Relaxed structures from a DFT study of these cases:
- a Si dangling bond (backed by two Si and one Ge) with N in place of the Si near the interface of HfO2/SiO2 on Si0.75Ge0.25(001) strained to Si
- a Si dangling bond (backed by two Si and one Ge) near the interface of HfO2/SiO2 on Si0.75Ge0.25(001) strained to Si

They can include metastable forms and reference structures, such as a clean host or a free molecule. Learned potentials proposed many of the starting structures, and made any amorphous part.

A periodic cell (Ge22H3Hf33NO130Si99, charge -1, net moment 1 μB), relaxed in r2SCAN:
288
Lattice="10.8885 0 0 0 10.8885 0 1.0626 -0.3853 38.1647" pbc="T T T"
O 2.831 2.757 0.067
O 8.302 8.126 0.115
Si 4.038 3.852 0.235
Si 9.466 9.261 0.211
Si 1.583 1.742 0.333
Si 1.986 7.048 0.304
Si 4.055 9.379 0.289
Si 7.194 6.975 0.408
Si 7.489 1.792 0.499
Si 9.127 3.561 0.495
Ge 2.809 0.047 1.547
Si 0.229 8.126 1.509
Si 8.5 0.038 1.643
Si 5.661 2.759 1.62
Si 3.056 5.495 1.648
Ge 5.576 8.172 1.636
Ge 8.287 5.381 1.74
Ge 0.055 2.745 1.769
Si 4.274 1.361 2.949
Ge 1.543 4.198 3.009
Si 9.792 6.778 2.973
Si 1.503 9.513 2.978
Ge 7.007 9.601 2.981
Si 6.899 4.081 3.143
Si 4.322 6.797 3.118
Si 9.752 1.284 3.18
Si 5.594 0.024 4.382
Ge 2.915 2.721 4.372
Si 8.328 2.701 4.436
Si 0.184 5.494 4.445
Ge 8.385 8.144 4.362
Si 2.896 8.191 4.375
Si 5.633 5.46 4.524
Si 0.239 10.832 4.479
Si 1.568 1.353 5.818
Si 6.948 1.359 5.759
Si 4.24 4.095 5.797
Si 9.716 4.081 5.792
Si 1.55 6.846 5.759
Si 7.024 6.813 5.84
Si 4.27 9.529 5.784
Si 9.72 9.51 5.785
Ge 8.318 -0.013 7.139
Si 2.956 0.033 7.177
Ge 5.595 2.713 7.162
Si 11.074 2.716 7.177
Ge 2.883 5.472 7.168
Si 8.391 5.454 7.19
Ge 11.055 8.139 7.176
Si 5.631 8.163 7.189
Si 9.693 1.352 8.528
Ge 1.565 9.549 8.546
Si 4.272 1.371 8.605
Si 1.522 4.101 8.559
Ge 6.982 4.107 8.573
Si 4.298 6.773 8.581
Si 9.71 6.789 8.606
Si 6.974 9.52 8.572
Si 5.659 0.016 9.949
Si 11.003 -0.021 9.884
Si 2.93 2.806 9.92
Si 8.334 8.164 9.939
Ge 8.327 2.672 9.981
Si 5.604 5.418 10.01
Si 11.076 5.439 9.967
Ge 2.947 8.15 9.968
Si 1.486 1.412 11.082
Si 9.674 4.105 11.3
Si 6.957 6.833 11.308
Si 9.676 9.522 11.331
Si 4.332 9.554 11.3
Si 6.971 1.307 11.434
Si 1.559 6.779 11.352
Si 4.297 4.038 11.468
Ge 2.854 0.11 12.438
Ge 11.047 2.664 12.554
Ge 8.272 5.439 12.704
Si 11.054 8.151 12.668
Si 8.32 -0.076 12.793
Si 2.999 5.559 12.769
Ge 5.698 8.247 12.771
Si 5.57 2.53 12.916
Si 1.547 9.624 13.828
Ge 1.615 4.023 13.901
Si 9.711 1.326 14.039
Si 9.712 6.813 14.061
Si 4.181 0.935 14.229
Si 6.905 4.063 14.178
Si 4.248 7.033 14.223
Ge 6.934 9.626 14.428
N 4.508 10.328 15.032
Si 10.918 5.174 15.207
Si 3.344 9.073 15.217
Si 0.47 0.2 15.285
Si 2.661 2.394 15.257
Si 8.675 2.975 15.31
Si 5.823 5.795 15.442
Si 8.241 7.854 15.619
O 1.454 1.414 15.787
O 9.803 4.086 15.798
O 7.085 6.733 15.902
H 0.782 5.805 16.314
O 3.099 3.244 16.583
O 8.179 2.19 16.667
O 2.605 8.9 16.73
O 11.145 10.245 16.692
O 5.112 5.425 16.873
O 8.934 8.064 17.113
Si 1.325 9.407 17.602
Si 2.62 3.361 18.114
O 6.493 3.566 18.067
Si 7.874 2.723 18.154
O 1.094 3.954 18.231
O 10.071 5.898 18.165
Si 5.321 4.662 18.264
Si 9.871 7.499 18.309
O 11.331 8.201 18.262
O 9.243 3.463 18.664
O 2.714 1.901 18.781
O 3.84 4.217 18.793
Si 10.531 4.473 18.792
O 1.912 10.273 18.85
O 7.47 1.516 19.135
O 5.946 5.586 19.451
Si 2.06 0.756 19.683
O 9.119 7.765 19.768
O 0.571 1.311 20.064
O 6.68 10.083 20.143
Si 7.545 0.559 20.411
O 10.755 4.711 20.375
O 9.137 0.259 20.625
O 2.915 0.555 21.045
Si 6.387 5.185 20.954
Si 10.401 1.042 21.223
O 7.837 4.543 21.248
Si 9.232 7.99 21.365
Hf 6.01 8.795 21.448
O 5.291 4.149 21.595
O 6.374 6.653 21.672
O 7.08 1.222 21.806
O 3.26 5.758 21.826
O 10.368 8.969 21.79
Hf 9.735 4.467 21.967
O 10.032 2.418 22.081
O 4.16 8.233 22.061
O 9.346 6.579 22.226
O 7.867 8.55 22.175
O 2.852 3.143 22.327
Si 3.895 4.362 22.346
O 1.558 7.699 22.321
O 11.072 0.293 22.502
Si 3.022 7.184 22.533
O 5.423 10.262 22.731
Hf 3.143 1.033 22.939
O 11.302 4.815 23.305
Hf 0.708 9.242 23.299
Hf 7.593 6.624 23.467
O 2.604 9.955 23.461
Hf 6.585 0.849 23.686
O 4.904 1.948 23.737
O 1.6 1.817 23.907
O 3.851 4.594 24.007
O 6.479 5.002 23.98
Hf 10.442 1.544 24.116
O 8.868 4.863 24.108
O 8.415 1.975 24.174
O 3.356 7.199 24.21
O 5.896 7.605 24.203
Hf 1.855 3.83 24.331
Hf 4.458 9.183 24.275
O 11.47 7.829 24.828
Hf 10.437 6.032 24.884
O 8.732 7.446 24.935
O 10.644 10.603 24.895
O 6.228 10.144 25.05
Hf 5.051 5.919 25.14
O 3.725 0.337 25.229
Hf 7.514 3.604 25.169
O 11.003 3.076 25.42
O 1.385 5.48 25.627
O 6.583 1.669 25.703
Hf 4.547 2.194 25.874
O 2.723 3.012 26.062
O 5.598 4.009 26.092
Hf 2.167 7.314 26.168
O 3.725 8.769 26.186
O 6.704 6.271 26.487
O 3.768 6.017 26.667
O 8.611 9.763 26.677
O 9.79 5.992 26.76
Hf 6.829 -0.247 26.91
Hf 8.305 7.578 26.93
Hf 10.531 10.415 26.946
O 1.463 0.771 27.01
O 1.291 9.117 27.03
O 8.003 3.752 27.065
Hf 3.031 10.47 27.06
O 9.93 1.446 27.192
Hf 0.945 2.71 27.311
O 4.699 0.891 27.515
O 6.497 8.818 27.714
Hf 6.514 4.909 28.047
O 1.953 6.899 28.23
O 9.981 7.939 28.173
O 7.272 1.128 28.348
O 10.395 3.909 28.358
Hf 8.882 2.49 28.534
O 2.243 3.785 28.478
O 4.907 3.667 28.614
Hf 3.385 5.463 28.65
O 8.029 6.165 28.705
Hf 9.96 5.85 28.904
O 5.228 6.385 29.006
O 2.778 9.715 29.029
O 10.623 10.327 29.031
Hf 0.839 8.505 29.136
Hf 5.601 1.875 29.359
O 0.924 1.861 29.505
Hf 5.765 8.324 29.543
O 7.301 3.461 29.56
O 5.416 10.484 29.822
O 3.73 1.503 30.05
O 11.071 6.929 30.269
O 9.28 1.873 30.429
Hf 2.357 2.963 30.356
O 2.907 5.105 30.537
O 7.381 8.194 30.52
Hf 10.9 0.482 30.741
Hf 3.613 10.359 30.68
O 9.536 4.659 30.89
O 4.406 8.465 31.046
O 0.915 9.352 31.045
O 5.848 2.5 31.394
Hf 7.928 3.235 31.551
O 1.946 0.847 31.754
O 1.051 3.68 31.807
Si 10.572 4.494 32.11
Si 7.707 8.393 32.09
O 3.497 3.37 32.227
O 7.068 4.921 32.221
Hf 11.16 7.861 32.302
O 9.878 0.084 32.431
O 2.388 7.204 32.413
O 9.168 7.83 32.354
O 7.46 9.941 32.461
Hf 2.509 5.174 32.614
Si 4.829 2.592 32.671
O 7.801 1.693 32.776
O 11.229 5.804 32.777
O 6.496 7.581 32.907
O 3.207 9.827 32.857
O 4.259 1.105 33.031
Si 8.404 0.235 33.075
Si 2.744 0.466 33.145
O 4.718 5.934 33.088
Hf 4.047 7.941 33.119
O 9.746 3.576 33.205
Si 6.368 5.927 33.239
O 5.433 3.311 34.004
O 11.184 8.714 34.09
O 1.914 0.771 34.457
O 2.436 5.177 34.573
O 8.253 0.05 34.696
O 7.175 5.825 34.651
Si 9.966 3.421 34.872
O 3.407 7.587 34.97
O 11.496 2.873 35.198
O 8.773 2.491 35.4
O 9.625 4.901 35.407
O 9.246 7.454 35.386
O 3.475 2.53 35.469
Si 5.103 2.784 35.534
Si 10.745 8.124 35.522
Si 1.943 1.95 35.584
Si 8.476 6.046 35.615
Si 2.429 6.425 35.601
Si 7.793 1.223 35.711
O 6.18 1.548 35.653
O 11.807 6.955 35.862
O 5.436 3.773 36.786
O 10.807 9.191 36.772
O 1.844 1.258 37.04
O 2.829 5.848 37.067
O 7.859 5.966 37.111
O 8.114 0.758 37.211
H 5.767 9.566 37.243
H 10.675 3.602 37.333
O 4.005 7.894 37.97

A periodic cell (Ge22H3Hf33NO130Si99, charge +1, net moment 1 μB), relaxed in r2SCAN:
288
Lattice="10.8885 0 0 0 10.8885 0 1.0626 -0.3853 38.1647" pbc="T T T"
O 2.817 2.764 0.111
Si 4.027 3.857 0.221
O 8.288 8.134 0.158
Si 9.456 9.266 0.196
Si 1.567 1.747 0.318
Si 1.974 7.045 0.281
Si 4.044 9.386 0.273
Si 7.184 6.972 0.392
Si 7.478 1.794 0.475
Si 9.118 3.565 0.478
Ge 2.796 0.049 1.546
Si 0.22 8.126 1.503
Si 8.483 0.045 1.64
Si 5.653 2.761 1.614
Si 3.04 5.498 1.646
Ge 5.56 8.171 1.63
Ge 8.275 5.375 1.74
Ge 10.922 2.744 1.771
Si 4.261 1.363 2.935
Ge 1.524 4.201 2.992
Si 9.778 6.779 2.955
Si 1.488 9.515 2.97
Ge 6.984 9.605 2.964
Si 6.884 4.081 3.137
Si 4.303 6.802 3.109
Si 9.73 1.287 3.179
Si 5.57 0.023 4.388
Ge 2.896 2.721 4.369
Si 8.309 2.704 4.44
Si 0.159 5.49 4.446
Ge 8.364 8.146 4.355
Si 2.877 8.194 4.376
Si 5.614 5.462 4.517
Si 0.222 10.833 4.474
Si 1.53 6.843 5.747
Si 1.545 1.356 5.811
Si 6.933 1.352 5.752
Si 4.222 4.093 5.783
Si 9.693 4.083 5.794
Si 7.002 6.816 5.828
Si 4.24 9.532 5.79
Si 9.701 9.509 5.77
Ge 8.307 -0.015 7.144
Si 2.913 0.032 7.191
Ge 5.57 2.701 7.155
Si 11.056 2.717 7.18
Ge 2.862 5.465 7.164
Si 8.365 5.46 7.19
Ge 11.025 8.132 7.171
Si 5.614 8.166 7.189
Si 9.676 1.356 8.531
Ge 6.954 4.1 8.55
Si 4.243 1.368 8.598
Si 1.501 4.102 8.558
Si 4.273 6.773 8.563
Si 9.69 6.788 8.606
Si 6.965 9.517 8.568
Ge 1.5 9.552 8.554
Si 5.643 0.015 9.934
Si 10.947 -0.021 9.939
Si 2.905 2.802 9.92
Ge 2.897 8.141 9.95
Ge 8.312 2.689 9.979
Si 5.573 5.402 9.992
Si 11.052 5.435 9.972
Si 8.324 8.166 9.951
Si 1.472 1.409 11.095
Si 4.306 9.534 11.246
Si 9.662 4.102 11.313
Si 6.965 6.779 11.266
Si 6.938 1.334 11.406
Si 1.519 6.785 11.354
Si 9.603 9.525 11.411
Si 4.259 4.051 11.458
Ge 2.878 0.108 12.43
Ge 11.02 2.64 12.577
Ge 8.269 5.442 12.73
Ge 5.624 8.137 12.67
Si 11.049 8.166 12.707
Si 2.939 5.541 12.769
Si 8.193 -0.033 12.862
Si 5.581 2.58 12.888
Si 1.604 9.632 13.832
Ge 1.583 4.006 13.924
Si 9.692 1.298 14.07
Si 9.668 6.86 14.091
Si 4.263 0.951 14.173
Si 6.915 4.056 14.199
Si 4.242 6.969 14.206
Ge 6.654 9.551 14.379
N 4.779 10.255 14.87
Si 10.896 5.197 15.243
Si 3.448 9.055 15.183
Si 0.492 0.176 15.293
Si 2.688 2.377 15.278
Si 8.679 2.958 15.352
Si 5.806 5.756 15.484
Si 8.167 7.871 15.702
O 1.478 1.393 15.76
O 9.789 4.095 15.798
O 7.063 6.704 15.941
H 0.791 5.827 16.324
O 3.111 3.23 16.588
O 8.18 2.161 16.684
O 2.719 9.003 16.694
O 11.191 10.216 16.68
O 5.06 5.415 16.886
O 8.938 8.074 17.13
Si 1.391 9.402 17.599
O 6.495 3.575 17.998
Si 2.615 3.339 18.132
O 10.085 5.891 18.132
Si 7.865 2.724 18.175
O 1.091 3.942 18.207
O 0.511 8.153 18.17
Si 5.314 4.646 18.284
Si 9.916 7.492 18.314
O 9.243 3.468 18.64
O 2.704 1.863 18.748
O 3.838 4.186 18.804
Si 10.535 4.471 18.801
O 1.941 10.248 18.857
O 7.432 1.538 19.154
O 5.958 5.568 19.445
Si 2.072 0.738 19.706
O 9.185 7.78 19.754
O 0.579 1.284 20.056
O 6.674 10.087 20.139
Si 7.54 0.559 20.425
O 10.764 4.719 20.367
O 9.139 0.272 20.589
O 2.936 0.553 21.05
Si 6.406 5.191 20.962
Si 10.4 1.041 21.221
O 7.856 4.541 21.223
Si 9.26 8.003 21.365
Hf 6.016 8.812 21.474
O 5.306 4.156 21.592
O 6.399 6.667 21.653
O 7.095 1.218 21.82
O 3.274 5.761 21.818
O 10.403 8.981 21.764
Hf 9.745 4.472 21.982
O 4.163 8.237 22.025
O 10.039 2.426 22.06
O 9.36 6.586 22.207
O 7.895 8.567 22.16
O 2.875 3.142 22.322
Si 3.91 4.368 22.348
O 1.567 7.698 22.32
O 11.06 0.296 22.503
Si 3.034 7.19 22.525
O 5.415 10.283 22.741
Hf 3.168 1.04 22.959
O 11.318 4.819 23.297
Hf 0.721 9.245 23.3
Hf 7.612 6.644 23.466
O 2.611 9.958 23.457
Hf 6.596 0.856 23.707
O 4.922 1.967 23.749
O 1.61 1.821 23.898
O 3.862 4.606 24.005
O 6.496 5.022 23.968
Hf 10.451 1.548 24.12
O 8.884 4.871 24.088
O 8.426 1.988 24.17
O 3.375 7.214 24.201
O 5.91 7.627 24.175
Hf 1.869 3.835 24.331
Hf 4.461 9.198 24.287
O 11.482 7.832 24.826
Hf 10.452 6.034 24.887
O 8.75 7.454 24.93
O 10.657 10.608 24.895
Hf 5.064 5.935 25.131
O 6.236 10.151 25.057
O 3.733 0.348 25.219
Hf 7.524 3.616 25.164
O 11.014 3.086 25.414
O 1.401 5.485 25.623
O 6.599 1.678 25.712
Hf 4.561 2.209 25.887
O 2.734 3.018 26.059
O 5.611 4.023 26.077
Hf 2.178 7.32 26.168
O 3.736 8.777 26.189
O 6.714 6.281 26.475
O 3.782 6.026 26.661
O 8.62 9.768 26.676
O 9.8 5.993 26.758
Hf 6.837 -0.246 26.92
Hf 8.315 7.587 26.929
Hf 10.538 10.422 26.945
O 1.47 0.779 27.009
O 1.298 9.123 27.026
O 8.012 3.76 27.06
Hf 3.036 10.479 27.06
O 9.937 1.456 27.186
Hf 0.95 2.718 27.308
O 4.706 0.891 27.514
O 6.513 8.814 27.716
Hf 6.521 4.917 28.037
O 1.957 6.9 28.226
O 9.991 7.941 28.171
O 7.281 1.13 28.354
O 10.402 3.914 28.36
Hf 8.888 2.496 28.53
O 2.251 3.785 28.477
O 4.915 3.66 28.59
Hf 3.39 5.466 28.64
O 8.035 6.171 28.697
Hf 9.965 5.855 28.899
O 5.234 6.382 29.003
O 2.781 9.717 29.024
O 10.628 10.331 29.029
Hf 0.846 8.51 29.131
Hf 5.606 1.879 29.352
O 0.927 1.864 29.506
Hf 5.774 8.32 29.54
O 7.302 3.466 29.555
O 5.418 10.476 29.814
O 3.738 1.505 30.055
O 11.073 6.937 30.273
O 9.28 1.879 30.431
Hf 2.361 2.962 30.353
O 2.916 5.108 30.533
O 7.387 8.191 30.524
Hf 10.902 0.487 30.737
Hf 3.618 10.358 30.671
O 9.534 4.663 30.893
O 4.411 8.463 31.048
O 0.923 9.359 31.043
O 5.853 2.502 31.395
Hf 7.929 3.238 31.541
O 1.951 0.854 31.756
O 1.055 3.689 31.804
Si 10.575 4.502 32.107
Si 7.708 8.399 32.091
O 3.499 3.375 32.228
O 7.073 4.922 32.226
Hf 11.159 7.865 32.286
O 9.881 0.086 32.432
O 2.388 7.211 32.415
O 9.168 7.841 32.37
O 7.456 9.949 32.458
Hf 2.51 5.182 32.598
Si 4.831 2.598 32.664
O 7.807 1.705 32.791
O 11.229 5.811 32.779
O 6.497 7.586 32.911
O 3.217 9.834 32.859
Si 8.405 0.24 33.066
Si 2.75 0.471 33.141
O 4.262 1.118 33.053
O 4.718 5.937 33.089
Hf 4.052 7.947 33.106
O 9.756 3.58 33.21
Si 6.367 5.933 33.232
O 5.431 3.32 34.005
O 11.195 8.71 34.092
O 1.919 0.774 34.459
O 2.427 5.174 34.569
O 8.256 0.05 34.694
O 7.172 5.828 34.654
Si 9.968 3.424 34.863
O 3.413 7.59 34.976
O 11.494 2.879 35.217
O 8.784 2.493 35.422
O 9.626 4.899 35.422
O 9.25 7.455 35.408
O 3.476 2.532 35.499
Si 5.102 2.788 35.521
Si 10.752 8.12 35.512
Si 1.942 1.956 35.572
Si 8.477 6.045 35.6
Si 2.431 6.427 35.582
Si 7.794 1.227 35.694
O 6.182 1.559 35.664
O 11.817 6.965 35.895
O 5.428 3.772 36.791
O 10.795 9.193 36.775
O 1.833 1.265 37.042
O 2.834 5.841 37.059
O 7.857 5.966 37.108
O 8.101 0.752 37.206
H 5.758 9.577 37.234
H 10.697 3.63 37.339
O 3.99 7.902 37.984

A periodic cell (Ge22H3Hf33NO130Si99), relaxed in r2SCAN:
288
Lattice="10.8885 0 0 0 10.8885 0 1.0626 -0.3853 38.1647" pbc="T T T"
O 2.819 2.758 0.088
O 8.287 8.128 0.136
Si 4.028 3.85 0.235
Si 9.456 9.259 0.212
Si 1.571 1.739 0.329
Si 1.974 7.043 0.299
Si 4.042 9.378 0.286
Si 7.183 6.97 0.405
Si 7.479 1.79 0.493
Si 9.115 3.559 0.493
Ge 2.797 0.044 1.545
Si 0.217 8.12 1.509
Si 8.485 0.037 1.644
Si 5.65 2.754 1.619
Si 3.042 5.492 1.648
Ge 5.559 8.165 1.631
Ge 8.273 5.376 1.739
Ge 10.928 2.738 1.768
Si 4.261 1.356 2.947
Ge 1.526 4.195 3.003
Si 9.777 6.774 2.97
Si 1.491 9.509 2.975
Ge 6.985 9.598 2.975
Si 6.887 4.076 3.141
Si 4.307 6.795 3.116
Si 9.736 1.28 3.181
Si 5.573 0.017 4.385
Ge 2.897 2.716 4.364
Si 8.313 2.697 4.436
Si 0.167 5.488 4.442
Ge 8.365 8.142 4.353
Si 2.882 8.188 4.375
Si 5.618 5.455 4.519
Si 0.224 10.827 4.475
Si 6.937 1.348 5.755
Si 1.55 1.35 5.813
Si 4.223 4.086 5.787
Si 9.699 4.078 5.794
Si 1.534 6.84 5.753
Si 7.007 6.812 5.833
Si 4.245 9.526 5.794
Si 9.702 9.504 5.775
Ge 8.313 -0.017 7.137
Ge 5.574 2.696 7.147
Si 2.918 0.027 7.187
Si 11.059 2.712 7.175
Ge 2.867 5.462 7.157
Si 8.371 5.455 7.185
Ge 11.03 8.128 7.164
Si 5.617 8.16 7.187
Si 9.682 1.351 8.534
Ge 6.958 4.095 8.549
Si 4.25 1.364 8.597
Si 1.506 4.099 8.553
Si 4.275 6.768 8.565
Si 9.697 6.784 8.604
Ge 1.503 9.547 8.554
Si 6.971 9.515 8.566
Si 5.648 0.01 9.929
Si 10.955 -0.024 9.93
Si 2.91 2.8 9.912
Ge 2.901 8.136 9.939
Si 8.33 8.163 9.944
Ge 8.317 2.687 9.967
Si 5.579 5.399 9.98
Si 11.057 5.43 9.967
Si 1.479 1.407 11.093
Si 4.309 9.529 11.243
Si 9.668 4.095 11.31
Si 6.972 6.775 11.261
Si 6.945 1.331 11.401
Si 1.525 6.781 11.351
Si 9.612 9.521 11.406
Si 4.265 4.05 11.451
Ge 2.888 0.106 12.417
Ge 11.024 2.636 12.566
Ge 8.276 5.44 12.715
Ge 5.628 8.132 12.656
Si 11.058 8.165 12.7
Si 2.947 5.538 12.762
Si 8.201 -0.035 12.851
Si 5.584 2.576 12.877
Si 1.61 9.636 13.831
Ge 1.589 4 13.916
Si 9.695 1.299 14.069
Si 9.674 6.856 14.081
Si 4.267 0.948 14.164
Si 6.92 4.056 14.189
Si 4.25 6.968 14.204
Ge 6.659 9.548 14.363
N 4.781 10.25 14.865
Si 10.897 5.192 15.229
Si 3.453 9.05 15.17
Si 0.496 0.178 15.281
Si 2.693 2.37 15.267
Si 8.68 2.961 15.336
Si 5.816 5.754 15.468
Si 8.17 7.87 15.687
O 1.482 1.392 15.767
O 9.791 4.094 15.803
O 7.071 6.699 15.945
H 0.786 5.821 16.317
O 3.118 3.221 16.586
O 8.178 2.171 16.679
O 2.725 9 16.692
O 11.193 10.22 16.678
O 5.076 5.404 16.88
O 8.938 8.072 17.128
Si 1.395 9.403 17.584
O 6.493 3.563 18.034
Si 2.62 3.337 18.122
O 10.09 5.893 18.143
Si 7.872 2.721 18.169
O 1.096 3.938 18.211
O 0.514 8.157 18.171
Si 5.316 4.645 18.278
Si 9.92 7.496 18.304
O 9.246 3.467 18.648
O 2.71 1.867 18.759
O 3.838 4.191 18.802
Si 10.539 4.469 18.795
O 1.943 10.246 18.854
O 7.46 1.522 19.147
O 5.953 5.571 19.447
Si 2.073 0.735 19.698
O 9.193 7.783 19.755
O 0.578 1.279 20.057
O 6.678 10.084 20.142
Si 7.546 0.556 20.424
O 10.768 4.712 20.367
O 9.141 0.26 20.613
Si 6.403 5.187 20.959
O 2.932 0.55 21.05
Si 10.407 1.035 21.226
O 7.853 4.541 21.231
Si 9.262 7.999 21.363
Hf 6.018 8.804 21.468
O 5.305 4.152 21.594
O 6.394 6.66 21.659
O 7.09 1.221 21.816
O 3.274 5.759 21.823
O 10.397 8.978 21.783
Hf 9.748 4.468 21.975
O 4.165 8.235 22.035
O 10.044 2.421 22.066
O 9.362 6.581 22.209
O 7.893 8.558 22.159
O 2.872 3.14 22.325
Si 3.909 4.365 22.349
O 1.568 7.697 22.326
O 11.074 0.295 22.507
Si 3.035 7.187 22.53
O 5.425 10.273 22.741
Hf 3.163 1.037 22.954
O 11.317 4.815 23.301
Hf 0.723 9.243 23.307
Hf 7.613 6.636 23.464
O 2.616 9.956 23.461
Hf 6.597 0.854 23.702
O 4.92 1.959 23.746
O 1.612 1.82 23.906
O 3.863 4.602 24.007
O 6.496 5.016 23.972
Hf 10.454 1.547 24.122
O 8.884 4.868 24.093
O 8.427 1.983 24.171
O 3.376 7.209 24.206
O 5.912 7.62 24.182
Hf 1.869 3.833 24.335
Hf 4.466 9.193 24.287
O 11.482 7.83 24.832
Hf 10.451 6.032 24.889
O 8.748 7.45 24.931
O 10.657 10.607 24.898
Hf 5.066 5.93 25.135
O 6.237 10.15 25.058
O 3.734 0.345 25.225
Hf 7.526 3.612 25.167
O 11.015 3.083 25.419
O 1.401 5.483 25.625
O 6.599 1.676 25.71
Hf 4.561 2.203 25.886
O 2.736 3.016 26.063
O 5.611 4.018 26.081
Hf 2.18 7.317 26.173
O 3.738 8.775 26.191
O 6.715 6.279 26.479
O 3.783 6.022 26.664
O 8.621 9.767 26.678
O 9.802 5.993 26.76
Hf 6.838 -0.246 26.921
Hf 8.316 7.585 26.931
O 1.472 0.776 27.011
O 1.301 9.121 27.031
Hf 10.539 10.419 26.951
O 8.014 3.759 27.062
Hf 3.038 10.475 27.065
O 9.938 1.452 27.192
Hf 0.952 2.715 27.315
O 4.71 0.889 27.516
O 6.512 8.816 27.718
Hf 6.523 4.915 28.042
O 1.963 6.901 28.23
O 9.992 7.941 28.172
O 7.282 1.131 28.354
O 10.404 3.914 28.36
Hf 8.89 2.496 28.536
O 2.253 3.785 28.479
O 4.918 3.663 28.596
Hf 3.394 5.464 28.648
O 8.036 6.172 28.7
Hf 9.967 5.854 28.906
O 5.237 6.383 29.005
O 2.784 9.719 29.03
O 10.631 10.33 29.033
Hf 0.848 8.508 29.138
Hf 5.609 1.879 29.36
O 0.929 1.864 29.505
Hf 5.774 8.322 29.545
O 7.307 3.467 29.558
O 5.423 10.482 29.82
O 3.738 1.506 30.052
O 11.077 6.934 30.272
O 9.285 1.879 30.432
Hf 2.362 2.963 30.358
O 2.918 5.106 30.536
O 7.387 8.19 30.525
Hf 10.905 0.486 30.743
Hf 3.623 10.361 30.68
O 9.538 4.665 30.891
O 4.413 8.466 31.048
O 0.919 9.357 31.048
O 5.852 2.507 31.396
Hf 7.932 3.24 31.55
O 1.951 0.853 31.755
O 1.055 3.687 31.805
Si 10.575 4.501 32.11
Si 7.71 8.396 32.095
O 3.499 3.373 32.23
O 7.072 4.924 32.224
Hf 11.162 7.866 32.302
O 9.881 0.087 32.432
O 2.391 7.209 32.415
O 9.17 7.835 32.363
O 7.461 9.945 32.459
Hf 2.512 5.18 32.611
Si 4.832 2.597 32.671
O 7.804 1.699 32.78
O 11.231 5.81 32.779
O 6.498 7.584 32.912
O 3.213 9.832 32.858
O 4.264 1.111 33.037
Si 8.406 0.238 33.072
Si 2.749 0.471 33.144
O 4.719 5.937 33.089
Hf 4.051 7.945 33.119
O 9.75 3.58 33.206
Si 6.368 5.931 33.239
O 5.433 3.316 34.008
O 11.188 8.714 34.096
O 1.917 0.773 34.457
O 2.433 5.176 34.572
O 8.254 0.052 34.696
O 7.173 5.825 34.655
Si 9.967 3.423 34.869
O 3.41 7.587 34.975
O 11.494 2.876 35.207
O 8.775 2.493 35.407
O 9.626 4.901 35.414
O 9.247 7.454 35.398
O 3.475 2.53 35.482
Si 5.102 2.785 35.532
Si 10.746 8.123 35.524
Si 1.942 1.952 35.581
Si 8.476 6.045 35.612
Si 2.429 6.425 35.597
Si 7.793 1.225 35.706
O 6.18 1.551 35.658
O 11.811 6.958 35.876
O 5.431 3.769 36.794
O 10.799 9.189 36.781
O 1.837 1.258 37.041
O 2.828 5.842 37.067
O 7.856 5.963 37.112
O 8.108 0.756 37.21
H 5.757 9.566 37.244
H 10.676 3.606 37.338
O 3.986 7.898 37.978
